Relaxed structures from a DFT study of these cases:
- a 2-atom Ir cluster on Si(100)-(2×1), with one NH2 and one H on each dimer, and every NH2 on the same side of the row
- a single Ir adatom on Si(100)-(2×1), with one NH2 and one H on each dimer, and every NH2 on the same side of the row
- a 3-atom Ir cluster on Si(100)-(2×1), with one NH2 and one H on each dimer, and every NH2 on the same side of the row

They can include metastable forms and reference structures, such as a clean host or a free molecule. Learned potentials proposed many of the starting structures, and made any amorphous part.

A slab (H28IrN4Si56, net moment 1 μB), relaxed in r2SCAN+rVV10 with the first 32 atoms held:
89
Lattice="10.8715 0 0 0 10.8715 0 0 0 29.7" pbc="T T F"
H 0.806 0.806 2.006
H 6.239 0.804 2
H 1.912 1.912 2.006
H 7.35 1.914 2
H 3.524 3.524 2.006
H 8.957 3.522 2
H 4.63 4.63 2.006
H 10.068 4.632 2
H 0.804 6.239 2
H 6.242 6.242 2.006
H 7.348 7.348 2.006
H 1.914 7.35 2
H 3.522 8.957 2
H 8.959 8.959 2.006
H 4.632 10.068 2
H 10.066 10.066 2.006
Si 0 0 2.928
Si 5.436 0 2.928
Si 2.718 2.718 2.928
Si 8.154 2.718 2.928
Si 0 5.436 2.928
Si 5.436 5.436 2.928
Si 2.718 8.154 2.928
Si 8.154 8.154 2.928
Si 4.077 1.359 4.287
Si 9.513 1.359 4.287
Si 1.359 4.077 4.287
Si 6.795 4.077 4.287
Si 4.077 6.795 4.287
Si 9.513 6.795 4.287
Si 1.359 9.513 4.287
Si 6.795 9.513 4.287
Si 5.439 2.701 5.627
Si 8.176 5.426 5.626
Si 2.692 5.451 5.644
Si 0.024 8.136 5.65
Si 5.421 8.179 5.641
Si 8.143 0.02 5.652
Si 10.854 2.729 5.652
Si 2.733 10.851 5.653
Si 4.06 4.056 6.93
Si 6.814 6.804 6.919
Si 1.342 1.332 6.966
Si 6.761 1.357 7.044
Si 9.544 9.528 6.958
Si 9.523 4.108 7.05
Si 1.346 6.779 7.075
Si 4.095 9.525 7.072
Si 5.439 5.433 8.202
Si 8.198 8.141 8.244
Si 10.743 0.124 8.31
Si 2.719 2.679 8.268
Si 8.031 2.84 8.363
Si 2.757 8.117 8.418
Si 5.455 0.002 8.485
Si 0.007 5.414 8.494
Si 9.336 1.524 9.725
Si 1.449 3.981 9.742
Si 6.685 4.195 9.727
Si 4.182 6.711 9.675
Si 6.914 9.435 9.701
Si 4.008 1.396 9.759
Si 9.48 6.872 9.752
Si 1.824 9.063 10.338
Ir 0.092 10.813 10.631
Si 4.92 3.222 10.946
Si 7.649 5.969 10.945
Si 5.946 7.682 10.941
Si 0.289 2.35 10.98
Si 3.244 4.958 10.955
Si 8.551 10.541 10.977
Si 2.445 0.257 11.124
Si 10.621 8.448 11.1
H 5.323 2.878 12.344
H 7.997 5.566 12.344
H 10.485 8.063 12.539
H 2.845 0.382 12.559
N 0.087 2.95 12.582
N 2.97 5.507 12.586
N 5.585 8.235 12.565
H 4.857 8.942 12.595
N 7.918 10.68 12.565
H 2.427 6.355 12.695
H 0.122 3.944 12.754
H 7.229 9.998 12.867
H 5.321 7.498 13.21
H 8.479 0.146 13.332
H 10.374 2.474 13.252
H 2.685 4.822 13.273

A slab (H28IrN4Si56, net moment 1 μB), relaxed in PBEsol with the first 32 atoms held:
89
Lattice="10.8715 0 0 0 10.8715 0 0 0 29.7" pbc="T T F"
H 0.806 0.806 2.006
H 6.239 0.804 2
H 1.912 1.912 2.006
H 7.35 1.914 2
H 3.524 3.524 2.006
H 8.957 3.522 2
H 4.63 4.63 2.006
H 10.068 4.632 2
H 0.804 6.239 2
H 6.242 6.242 2.006
H 7.348 7.348 2.006
H 1.914 7.35 2
H 3.522 8.957 2
H 8.959 8.959 2.006
H 4.632 10.068 2
H 10.066 10.066 2.006
Si 0 0 2.928
Si 5.436 0 2.928
Si 2.718 2.718 2.928
Si 8.154 2.718 2.928
Si 0 5.436 2.928
Si 5.436 5.436 2.928
Si 2.718 8.154 2.928
Si 8.154 8.154 2.928
Si 4.077 1.359 4.287
Si 9.513 1.359 4.287
Si 1.359 4.077 4.287
Si 6.795 4.077 4.287
Si 4.077 6.795 4.287
Si 9.513 6.795 4.287
Si 1.359 9.513 4.287
Si 6.795 9.513 4.287
Si 5.438 2.704 5.624
Si 8.177 5.422 5.623
Si 2.69 5.454 5.641
Si 0.028 8.131 5.64
Si 5.419 8.181 5.637
Si 2.736 10.85 5.646
Si 8.142 0.023 5.651
Si 10.852 2.728 5.652
Si 4.057 4.061 6.925
Si 6.807 6.8 6.907
Si 9.549 9.522 6.941
Si 1.344 1.328 6.957
Si 6.758 1.364 7.039
Si 9.522 4.109 7.049
Si 1.342 6.779 7.071
Si 4.095 9.531 7.065
Si 5.429 5.444 8.2
Si 8.2 8.135 8.217
Si 10.747 0.112 8.292
Si 2.717 2.682 8.255
Si 8.017 2.855 8.36
Si 2.744 8.133 8.405
Si 5.451 0.01 8.474
Si 0.005 5.415 8.489
Si 4.003 1.407 9.747
Si 9.335 1.505 9.678
Si 1.447 3.982 9.729
Si 6.675 4.21 9.726
Si 4.167 6.732 9.671
Si 9.476 6.88 9.734
Si 6.921 9.441 9.66
Si 1.829 9.069 10.344
Ir 0.087 10.818 10.623
Si 4.905 3.236 10.929
Si 3.236 4.969 10.939
Si 7.639 5.993 10.924
Si 5.948 7.705 10.908
Si 0.277 2.354 10.955
Si 8.559 10.508 10.959
Si 2.427 0.29 11.109
Si 10.603 8.462 11.08
H 5.306 2.888 12.34
H 7.985 5.598 12.339
N 0.006 2.984 12.541
H 10.472 8.064 12.527
N 5.617 8.309 12.532
H 4.851 8.991 12.547
N 7.882 10.6 12.537
H 2.84 0.409 12.553
N 2.956 5.516 12.575
H 0.072 3.989 12.695
H 2.416 6.378 12.675
H 7.176 9.89 12.784
H 10.224 2.54 13.182
H 5.391 7.579 13.213
H 8.42 0.044 13.341
H 2.651 4.823 13.26

A slab (H28IrN4Si56, net moment 1 μB), relaxed in rev-vdW-DF2 with the first 32 atoms held:
89
Lattice="10.8715 0 0 0 10.8715 0 0 0 29.7" pbc="T T F"
H 0.806 0.806 2.006
H 6.239 0.804 2
H 1.912 1.912 2.006
H 7.35 1.914 2
H 3.524 3.524 2.006
H 8.957 3.522 2
H 4.63 4.63 2.006
H 10.068 4.632 2
H 0.804 6.239 2
H 6.242 6.242 2.006
H 7.348 7.348 2.006
H 1.914 7.35 2
H 3.522 8.957 2
H 8.959 8.959 2.006
H 4.632 10.068 2
H 10.066 10.066 2.006
Si 0 0 2.928
Si 5.436 0 2.928
Si 2.718 2.718 2.928
Si 8.154 2.718 2.928
Si 0 5.436 2.928
Si 5.436 5.436 2.928
Si 2.718 8.154 2.928
Si 8.154 8.154 2.928
Si 4.077 1.359 4.287
Si 9.513 1.359 4.287
Si 1.359 4.077 4.287
Si 6.795 4.077 4.287
Si 4.077 6.795 4.287
Si 9.513 6.795 4.287
Si 1.359 9.513 4.287
Si 6.795 9.513 4.287
Si 5.436 2.702 5.636
Si 8.175 5.428 5.635
Si 8.145 0.019 5.663
Si 10.855 2.726 5.663
Si 2.692 5.452 5.654
Si 0.023 8.137 5.66
Si 5.42 8.18 5.651
Si 2.731 10.853 5.664
Si 6.812 6.804 6.937
Si 1.339 1.328 6.993
Si 4.056 4.055 6.95
Si 9.548 9.529 6.983
Si 6.758 1.354 7.056
Si 9.527 4.111 7.063
Si 1.345 6.779 7.093
Si 4.092 9.526 7.09
Si 5.438 5.433 8.227
Si 2.715 2.679 8.3
Si 8.198 8.141 8.271
Si 10.743 0.121 8.357
Si 8.026 2.845 8.371
Si 2.744 8.128 8.445
Si 5.455 0.001 8.508
Si 0.009 5.413 8.519
Si 4.177 6.717 9.704
Si 6.912 9.438 9.735
Si 4.012 1.396 9.792
Si 9.32 1.538 9.777
Si 1.445 3.983 9.786
Si 6.687 4.193 9.758
Si 9.481 6.87 9.782
Si 1.86 9.024 10.427
Ir 0.102 10.807 10.691
Si 0.273 2.362 11.036
Si 4.925 3.219 10.99
Si 3.246 4.963 10.997
Si 7.652 5.966 10.987
Si 5.944 7.683 10.979
Si 8.534 10.557 11.026
Si 10.616 8.44 11.144
Si 2.458 0.256 11.171
H 5.338 2.866 12.394
H 8.008 5.554 12.392
H 2.875 0.386 12.611
N 0.061 2.967 12.649
N 2.978 5.522 12.638
H 10.472 8.04 12.588
N 5.587 8.248 12.614
H 4.843 8.953 12.642
N 7.871 10.709 12.615
H 2.435 6.382 12.744
H 0.057 3.972 12.815
H 7.197 10 12.92
H 10.345 2.475 13.318
H 2.68 4.833 13.33
H 5.328 7.505 13.268
H 8.421 0.202 13.39

A slab (H28Ir2N4Si56), relaxed in r2SCAN+rVV10 with the first 32 atoms held:
90
Lattice="10.8715 0 0 0 10.8715 0 0 0 29.7" pbc="T T F"
H 0.806 0.806 2.006
H 6.239 0.804 2
H 1.912 1.912 2.006
H 7.35 1.914 2
H 3.524 3.524 2.006
H 8.957 3.522 2
H 4.63 4.63 2.006
H 10.068 4.632 2
H 0.804 6.239 2
H 6.242 6.242 2.006
H 7.348 7.348 2.006
H 1.914 7.35 2
H 3.522 8.957 2
H 8.959 8.959 2.006
H 4.632 10.068 2
H 10.066 10.066 2.006
Si 0 0 2.928
Si 5.436 0 2.928
Si 2.718 2.718 2.928
Si 8.154 2.718 2.928
Si 0 5.436 2.928
Si 5.436 5.436 2.928
Si 2.718 8.154 2.928
Si 8.154 8.154 2.928
Si 4.077 1.359 4.287
Si 9.513 1.359 4.287
Si 1.359 4.077 4.287
Si 6.795 4.077 4.287
Si 4.077 6.795 4.287
Si 9.513 6.795 4.287
Si 1.359 9.513 4.287
Si 6.795 9.513 4.287
Si 5.463 2.69 5.643
Si 10.849 2.721 5.649
Si 8.173 5.417 5.639
Si 2.713 5.452 5.625
Si 0.003 8.147 5.631
Si 2.736 10.848 5.645
Si 8.115 0.04 5.654
Si 5.44 8.17 5.681
Si 1.349 1.334 6.94
Si 4.095 4.075 6.912
Si 9.491 9.527 6.919
Si 1.354 6.789 7.003
Si 6.882 6.825 6.977
Si 6.776 1.372 7.115
Si 9.459 4.032 7.053
Si 4.082 9.539 7.091
Si 2.742 2.691 8.217
Si 5.482 5.438 8.213
Si 10.815 0.002 8.268
Si 10.868 5.396 8.337
Si 2.647 8.169 8.424
Si 8.258 8.178 8.361
Si 5.43 0.01 8.535
Si 8.112 2.733 8.551
Si 1.374 3.977 9.593
Si 4.128 6.763 9.561
Si 9.804 6.953 9.706
Si 1.236 9.597 9.746
Si 9.547 1.278 9.779
Si 3.981 1.464 9.785
Si 6.679 4.206 9.819
Si 6.862 9.446 9.79
Si 3.042 5.097 10.764
Ir 0.886 7.652 10.85
Si 2.15 0.549 10.975
Si 0.466 2.289 10.967
Si 4.789 3.349 10.996
Si 5.744 7.708 10.969
Si 7.447 6.038 11.133
Si 8.521 10.478 11.138
Si 10.045 8.762 11.943
N 2.176 6.126 11.99
Ir 9.449 6.531 11.962
H 2.531 0.179 12.377
H 5.128 3.013 12.415
H 7.445 1.24 12.525
H 2.825 6.693 12.541
N 5.049 8.059 12.539
N 8.006 0.402 12.599
N 0.18 2.929 12.559
H 10.508 3.786 12.613
H 1.555 5.636 12.633
H 4.512 8.916 12.607
H 10.518 9.412 13.217
H 10.701 2.282 13.255
H 5.679 8.002 13.329
H 7.682 10.713 13.374
H 10.121 6.471 13.463

A slab (H28Ir2N4Si56), relaxed in r2SCAN+rVV10 with the first 32 atoms held:
90
Lattice="10.8715 0 0 0 10.8715 0 0 0 29.7" pbc="T T F"
H 0.806 0.806 2.006
H 6.239 0.804 2
H 1.912 1.912 2.006
H 7.35 1.914 2
H 3.524 3.524 2.006
H 8.957 3.522 2
H 4.63 4.63 2.006
H 10.068 4.632 2
H 0.804 6.239 2
H 6.242 6.242 2.006
H 7.348 7.348 2.006
H 1.914 7.35 2
H 3.522 8.957 2
H 8.959 8.959 2.006
H 4.632 10.068 2
H 10.066 10.066 2.006
Si 0 0 2.928
Si 5.436 0 2.928
Si 2.718 2.718 2.928
Si 8.154 2.718 2.928
Si 0 5.436 2.928
Si 5.436 5.436 2.928
Si 2.718 8.154 2.928
Si 8.154 8.154 2.928
Si 4.077 1.359 4.287
Si 9.513 1.359 4.287
Si 1.359 4.077 4.287
Si 6.795 4.077 4.287
Si 4.077 6.795 4.287
Si 9.513 6.795 4.287
Si 1.359 9.513 4.287
Si 6.795 9.513 4.287
Si 8.137 0.015 5.643
Si 5.447 2.711 5.633
Si 2.698 5.444 5.627
Si 8.172 5.42 5.631
Si 0.041 8.139 5.648
Si 5.43 8.174 5.638
Si 10.854 2.727 5.657
Si 2.716 10.853 5.668
Si 4.069 4.087 6.931
Si 6.808 6.8 6.929
Si 9.562 9.553 6.935
Si 1.315 1.337 7.001
Si 6.756 1.342 7.039
Si 9.521 4.102 7.053
Si 1.366 6.758 7.062
Si 4.095 9.507 7.066
Si 2.724 2.704 8.244
Si 8.245 8.15 8.194
Si 5.399 5.484 8.253
Si 8.071 2.776 8.353
Si 2.806 8.051 8.418
Si 0.044 10.79 8.387
Si 5.404 0.027 8.477
Si 0.03 5.408 8.488
Si 6.909 9.449 9.564
Si 1.47 3.983 9.736
Si 6.651 4.121 9.651
Si 9.497 6.869 9.74
Si 1.422 9.365 9.733
Si 3.921 1.389 9.768
Si 4.138 6.703 9.835
Si 9.208 2.043 10.215
Ir 10.588 0.066 10.725
Si 7.684 5.856 10.825
Si 6.107 7.646 10.771
Si 4.911 3.179 10.937
Si 2.196 0.301 10.998
Si 3.228 4.898 11.015
Si 0.455 2.359 11.09
Si 10.637 8.439 11.162
Ir 8.432 9.414 11.331
Si 8.429 0.688 11.839
H 5.359 2.829 12.323
H 7.965 5.564 12.272
H 0.484 7.703 12.258
N 6.612 8.497 12.315
H 2.718 10.83 12.357
H 6.022 9.264 12.619
N 2.925 5.362 12.663
N 0.588 2.851 12.758
H 2.373 6.197 12.808
H 0.36 3.821 12.94
H 6.817 7.909 13.117
H 2.604 4.625 13.278
N 8.139 1.31 13.405
H 0.085 2.264 13.413
H 7.789 2.247 13.532
H 7.992 0.721 14.21

A slab (H28Ir2N4Si56), relaxed in PBEsol with the first 32 atoms held:
90
Lattice="10.8715 0 0 0 10.8715 0 0 0 29.7" pbc="T T F"
H 0.806 0.806 2.006
H 6.239 0.804 2
H 1.912 1.912 2.006
H 7.35 1.914 2
H 3.524 3.524 2.006
H 8.957 3.522 2
H 4.63 4.63 2.006
H 10.068 4.632 2
H 0.804 6.239 2
H 6.242 6.242 2.006
H 7.348 7.348 2.006
H 1.914 7.35 2
H 3.522 8.957 2
H 8.959 8.959 2.006
H 4.632 10.068 2
H 10.066 10.066 2.006
Si 0 0 2.928
Si 5.436 0 2.928
Si 2.718 2.718 2.928
Si 8.154 2.718 2.928
Si 0 5.436 2.928
Si 5.436 5.436 2.928
Si 2.718 8.154 2.928
Si 8.154 8.154 2.928
Si 4.077 1.359 4.287
Si 9.513 1.359 4.287
Si 1.359 4.077 4.287
Si 6.795 4.077 4.287
Si 4.077 6.795 4.287
Si 9.513 6.795 4.287
Si 1.359 9.513 4.287
Si 6.795 9.513 4.287
Si 8.136 0.013 5.636
Si 5.445 2.714 5.627
Si 2.697 5.445 5.625
Si 8.172 5.42 5.63
Si 0.044 8.137 5.645
Si 5.433 8.172 5.637
Si 10.855 2.729 5.653
Si 2.716 10.851 5.666
Si 4.074 4.093 6.928
Si 6.81 6.798 6.932
Si 9.568 9.559 6.923
Si 1.312 1.335 6.993
Si 6.749 1.338 7.022
Si 9.525 4.106 7.048
Si 1.365 6.755 7.062
Si 4.098 9.506 7.058
Si 2.723 2.704 8.229
Si 8.256 8.153 8.184
Si 8.073 2.765 8.326
Si 5.403 5.482 8.26
Si 2.822 8.04 8.406
Si 0.034 10.8 8.382
Si 5.395 0.036 8.465
Si 0.029 5.409 8.489
Si 6.914 9.464 9.533
Si 6.659 4.099 9.641
Si 1.468 3.975 9.725
Si 9.502 6.882 9.737
Si 1.425 9.361 9.707
Si 3.91 1.387 9.754
Si 4.138 6.696 9.841
Si 9.221 2.042 10.19
Ir 10.591 0.058 10.72
Si 6.13 7.642 10.724
Si 7.691 5.847 10.793
Si 4.908 3.173 10.918
Si 2.188 0.305 10.985
Si 3.225 4.883 11.005
Si 0.477 2.34 11.088
Si 10.657 8.44 11.157
Ir 8.448 9.385 11.284
Si 8.428 0.666 11.806
H 5.355 2.817 12.316
H 7.952 5.586 12.262
H 0.509 7.697 12.262
N 6.682 8.488 12.27
H 2.726 10.828 12.349
H 6.085 9.252 12.599
N 2.905 5.327 12.661
N 0.569 2.849 12.759
H 2.346 6.171 12.803
H 0.324 3.83 12.918
H 6.909 7.88 13.064
H 2.549 4.569 13.249
N 8.124 1.29 13.377
H 0.032 2.26 13.401
H 7.717 2.217 13.489
H 7.973 0.687 14.184

A slab (H28Ir2N4Si56), relaxed in rev-vdW-DF2 with the first 32 atoms held:
90
Lattice="10.8715 0 0 0 10.8715 0 0 0 29.7" pbc="T T F"
H 0.806 0.806 2.006
H 6.239 0.804 2
H 1.912 1.912 2.006
H 7.35 1.914 2
H 3.524 3.524 2.006
H 8.957 3.522 2
H 4.63 4.63 2.006
H 10.068 4.632 2
H 0.804 6.239 2
H 6.242 6.242 2.006
H 7.348 7.348 2.006
H 1.914 7.35 2
H 3.522 8.957 2
H 8.959 8.959 2.006
H 4.632 10.068 2
H 10.066 10.066 2.006
Si 0 0 2.928
Si 5.436 0 2.928
Si 2.718 2.718 2.928
Si 8.154 2.718 2.928
Si 0 5.436 2.928
Si 5.436 5.436 2.928
Si 2.718 8.154 2.928
Si 8.154 8.154 2.928
Si 4.077 1.359 4.287
Si 9.513 1.359 4.287
Si 1.359 4.077 4.287
Si 6.795 4.077 4.287
Si 4.077 6.795 4.287
Si 9.513 6.795 4.287
Si 1.359 9.513 4.287
Si 6.795 9.513 4.287
Si 5.446 2.712 5.643
Si 2.698 5.443 5.637
Si 8.172 5.42 5.642
Si 5.431 8.174 5.648
Si 8.139 0.012 5.653
Si 10.856 2.725 5.667
Si 0.04 8.141 5.659
Si 2.714 10.855 5.68
Si 6.811 6.801 6.949
Si 1.311 1.335 7.026
Si 4.069 4.087 6.951
Si 9.564 9.557 6.959
Si 6.754 1.338 7.053
Si 9.523 4.101 7.07
Si 1.364 6.756 7.078
Si 4.098 9.51 7.081
Si 8.249 8.15 8.225
Si 2.725 2.702 8.275
Si 5.4 5.486 8.28
Si 8.072 2.769 8.372
Si 2.808 8.052 8.435
Si 0.036 10.795 8.43
Si 5.407 0.026 8.507
Si 0.028 5.408 8.515
Si 6.922 9.457 9.607
Si 6.655 4.118 9.683
Si 3.924 1.387 9.807
Si 1.474 3.991 9.772
Si 9.5 6.869 9.779
Si 1.422 9.357 9.771
Si 4.138 6.71 9.866
Si 9.204 2.085 10.268
Ir 10.58 0.084 10.785
Si 6.109 7.649 10.816
Si 7.69 5.85 10.874
Si 2.204 0.295 11.047
Si 4.915 3.179 10.982
Si 0.468 2.374 11.145
Si 3.233 4.907 11.058
Si 10.638 8.434 11.215
Ir 8.425 9.421 11.403
Si 8.396 0.72 11.887
H 7.973 5.546 12.328
H 0.496 7.69 12.315
H 5.367 2.828 12.377
N 6.601 8.501 12.381
H 2.736 10.817 12.412
N 2.932 5.385 12.714
H 5.989 9.265 12.682
N 0.586 2.881 12.822
H 2.376 6.231 12.855
H 0.356 3.862 12.998
H 6.798 7.905 13.192
H 2.606 4.646 13.339
N 8.126 1.353 13.467
H 0.067 2.294 13.479
H 7.743 2.288 13.59
H 7.973 0.753 14.274

A slab (H28Ir3N4Si56, net moment 1 μB), relaxed in r2SCAN+rVV10 with the first 32 atoms held:
91
Lattice="10.8715 0 0 0 10.8715 0 0 0 29.7" pbc="T T F"
H 0.806 0.806 2.006
H 6.239 0.804 2
H 1.912 1.912 2.006
H 7.35 1.914 2
H 3.524 3.524 2.006
H 8.957 3.522 2
H 4.63 4.63 2.006
H 10.068 4.632 2
H 0.804 6.239 2
H 6.242 6.242 2.006
H 7.348 7.348 2.006
H 1.914 7.35 2
H 3.522 8.957 2
H 8.959 8.959 2.006
H 4.632 10.068 2
H 10.066 10.066 2.006
Si 0 0 2.928
Si 5.436 0 2.928
Si 2.718 2.718 2.928
Si 8.154 2.718 2.928
Si 0 5.436 2.928
Si 5.436 5.436 2.928
Si 2.718 8.154 2.928
Si 8.154 8.154 2.928
Si 4.077 1.359 4.287
Si 9.513 1.359 4.287
Si 1.359 4.077 4.287
Si 6.795 4.077 4.287
Si 4.077 6.795 4.287
Si 9.513 6.795 4.287
Si 1.359 9.513 4.287
Si 6.795 9.513 4.287
Si 8.127 0.036 5.643
Si 10.854 2.716 5.622
Si 2.734 5.43 5.631
Si 8.138 5.431 5.639
Si 0.023 8.147 5.621
Si 5.462 2.692 5.669
Si 5.419 8.163 5.668
Si 2.737 10.866 5.658
Si 9.524 9.539 6.904
Si 1.379 1.406 6.957
Si 9.438 4 6.983
Si 4.103 4.08 6.982
Si 1.403 6.811 6.981
Si 6.792 6.791 7
Si 6.802 1.352 7.119
Si 4.059 9.504 7.084
Si 10.829 5.411 8.176
Si 0.032 10.869 8.225
Si 2.708 2.772 8.347
Si 8.164 8.236 8.265
Si 5.45 5.413 8.363
Si 8.149 2.726 8.546
Si 2.75 8.068 8.483
Si 5.426 10.844 8.484
Si 9.394 6.671 9.472
Si 1.439 4.34 9.621
Si 9.64 1.27 9.732
Si 1.248 9.463 9.665
Si 3.995 1.381 9.751
Si 6.858 9.441 9.777
Si 6.751 4.152 9.893
Si 4.175 6.702 9.857
Ir 2.163 6.126 10.857
Si 10.29 8.594 10.865
Si 2.309 0.24 10.951
Si 8.666 10.381 10.978
Si 4.994 3.021 11.107
Si 7.868 5.905 11.067
Si 6.09 7.588 11.058
Si 0.591 1.843 11.155
Ir 10.296 6.431 11.616
Ir 0.829 4.004 11.844
Si 3.171 4.389 11.947
H 0.936 6.995 12.085
H 5.566 2.379 12.345
H 2.752 10.676 12.316
N 8.328 0.015 12.623
H 7.577 0.697 12.681
N 5.808 8.133 12.695
N 0.006 2.205 12.812
H 10.509 5.12 12.767
H 5.108 8.859 12.797
H 9.885 2.135 13.008
H 8.075 10.112 13.229
H 5.598 7.393 13.354
N 3.721 4.754 13.54
H 0.536 1.89 13.613
H 4.391 4.179 14.027
H 3.164 5.317 14.165

A slab (H28Ir3N4Si56), relaxed in r2SCAN+rVV10 with the first 32 atoms held:
91
Lattice="10.8715 0 0 0 10.8715 0 0 0 29.7" pbc="T T F"
H 0.806 0.806 2.006
H 6.239 0.804 2
H 1.912 1.912 2.006
H 7.35 1.914 2
H 3.524 3.524 2.006
H 8.957 3.522 2
H 4.63 4.63 2.006
H 10.068 4.632 2
H 0.804 6.239 2
H 6.242 6.242 2.006
H 7.348 7.348 2.006
H 1.914 7.35 2
H 3.522 8.957 2
H 8.959 8.959 2.006
H 4.632 10.068 2
H 10.066 10.066 2.006
Si 0 0 2.928
Si 5.436 0 2.928
Si 2.718 2.718 2.928
Si 8.154 2.718 2.928
Si 0 5.436 2.928
Si 5.436 5.436 2.928
Si 2.718 8.154 2.928
Si 8.154 8.154 2.928
Si 4.077 1.359 4.287
Si 9.513 1.359 4.287
Si 1.359 4.077 4.287
Si 6.795 4.077 4.287
Si 4.077 6.795 4.287
Si 9.513 6.795 4.287
Si 1.359 9.513 4.287
Si 6.795 9.513 4.287
Si 10.87 2.717 5.618
Si 8.136 5.442 5.646
Si 0.01 8.141 5.615
Si 5.41 8.168 5.639
Si 2.725 0.005 5.653
Si 8.133 0.03 5.651
Si 5.462 2.69 5.666
Si 2.73 5.445 5.674
Si 9.539 9.537 6.92
Si 1.397 1.418 6.969
Si 9.446 3.999 6.973
Si 4.118 4.077 6.984
Si 1.331 6.793 7.01
Si 6.747 6.796 6.976
Si 4.066 9.512 7.044
Si 6.782 1.331 7.116
Si 0.051 0.016 8.242
Si 8.142 8.203 8.224
Si 0.044 5.17 8.345
Si 2.779 2.748 8.351
Si 5.455 5.402 8.379
Si 8.172 2.687 8.497
Si 5.428 10.811 8.52
Si 2.889 8.18 8.581
Ir 0.72 7.336 9.267
Si 9.239 6.512 9.359
Si 9.62 1.255 9.728
Si 1.379 9.652 9.723
Si 4.03 1.385 9.799
Si 1.426 3.985 9.834
Si 6.856 4.157 9.818
Si 6.85 9.36 9.802
Si 4.096 6.622 9.882
Si 10.34 8.538 10.903
Ir 2.156 5.815 11.027
Si 8.674 10.338 10.956
Si 2.225 0.498 11.077
Si 0.485 2.169 11.059
Si 5.236 2.959 11.089
Si 7.817 5.905 11.134
Si 5.989 7.541 11.082
Ir 10.232 6.355 11.543
Si 3.758 4.612 11.973
H 5.865 2.305 12.282
H 0.845 6.07 12.346
H 2.623 0.093 12.46
N 5.529 8.208 12.616
N 8.391 10.867 12.579
N 10.748 2.485 12.67
H 10.141 3.3 12.72
H 9.015 0.725 12.911
H 5.963 9.058 12.942
H 9.771 5.834 12.992
H 8.251 10.172 13.3
H 0.587 2.596 13.383
H 5.34 7.576 13.38
N 4.392 4.928 13.525
H 5.177 4.436 13.924
H 3.943 5.557 14.174

A slab (H28Ir3N4Si56), relaxed in PBEsol with the first 32 atoms held:
91
Lattice="10.8715 0 0 0 10.8715 0 0 0 29.7" pbc="T T F"
H 0.806 0.806 2.006
H 6.239 0.804 2
H 1.912 1.912 2.006
H 7.35 1.914 2
H 3.524 3.524 2.006
H 8.957 3.522 2
H 4.63 4.63 2.006
H 10.068 4.632 2
H 0.804 6.239 2
H 6.242 6.242 2.006
H 7.348 7.348 2.006
H 1.914 7.35 2
H 3.522 8.957 2
H 8.959 8.959 2.006
H 4.632 10.068 2
H 10.066 10.066 2.006
Si 0 0 2.928
Si 5.436 0 2.928
Si 2.718 2.718 2.928
Si 8.154 2.718 2.928
Si 0 5.436 2.928
Si 5.436 5.436 2.928
Si 2.718 8.154 2.928
Si 8.154 8.154 2.928
Si 4.077 1.359 4.287
Si 9.513 1.359 4.287
Si 1.359 4.077 4.287
Si 6.795 4.077 4.287
Si 4.077 6.795 4.287
Si 9.513 6.795 4.287
Si 1.359 9.513 4.287
Si 6.795 9.513 4.287
Si 2.724 0.006 5.649
Si 8.134 0.027 5.648
Si 10.867 2.721 5.615
Si 8.13 5.452 5.649
Si 0.012 8.138 5.608
Si 5.41 8.169 5.637
Si 5.464 2.685 5.667
Si 2.739 5.434 5.666
Si 9.542 9.533 6.912
Si 1.401 1.426 6.961
Si 9.44 4.002 6.971
Si 4.122 4.074 6.987
Si 1.353 6.795 6.983
Si 6.749 6.809 6.986
Si 4.062 9.509 7.038
Si 6.781 1.32 7.113
Si 0.063 0.007 8.22
Si 8.157 8.21 8.241
Si 0.097 5.128 8.323
Si 2.78 2.742 8.357
Si 5.46 5.402 8.381
Si 8.175 2.675 8.487
Si 5.428 10.795 8.517
Si 2.903 8.156 8.574
Ir 0.731 7.3 9.229
Si 9.226 6.443 9.281
Si 9.623 1.231 9.701
Si 1.372 9.624 9.693
Si 4.026 1.365 9.79
Si 6.861 4.145 9.8
Si 6.841 9.348 9.818
Si 1.418 3.945 9.866
Si 4.096 6.601 9.898
Si 10.294 8.481 10.825
Si 8.69 10.316 10.938
Ir 2.133 5.803 11.008
Si 2.219 0.458 11.055
Si 0.479 2.112 11.056
Si 5.228 2.958 11.066
Si 7.843 5.876 11.113
Si 6.012 7.501 11.079
Ir 10.241 6.278 11.451
Si 3.752 4.608 11.95
H 5.857 2.306 12.277
H 0.842 5.982 12.31
H 2.624 0.04 12.445
N 5.589 8.145 12.637
N 8.517 10.855 12.575
N 10.721 2.394 12.676
H 10.187 3.27 12.746
H 9.163 0.74 12.848
H 9.77 5.722 12.893
H 6.013 9.011 12.963
H 8.427 10.164 13.319
H 0.559 2.406 13.412
H 5.405 7.495 13.401
N 4.382 4.889 13.519
H 5.16 4.363 13.912
H 3.917 5.496 14.191
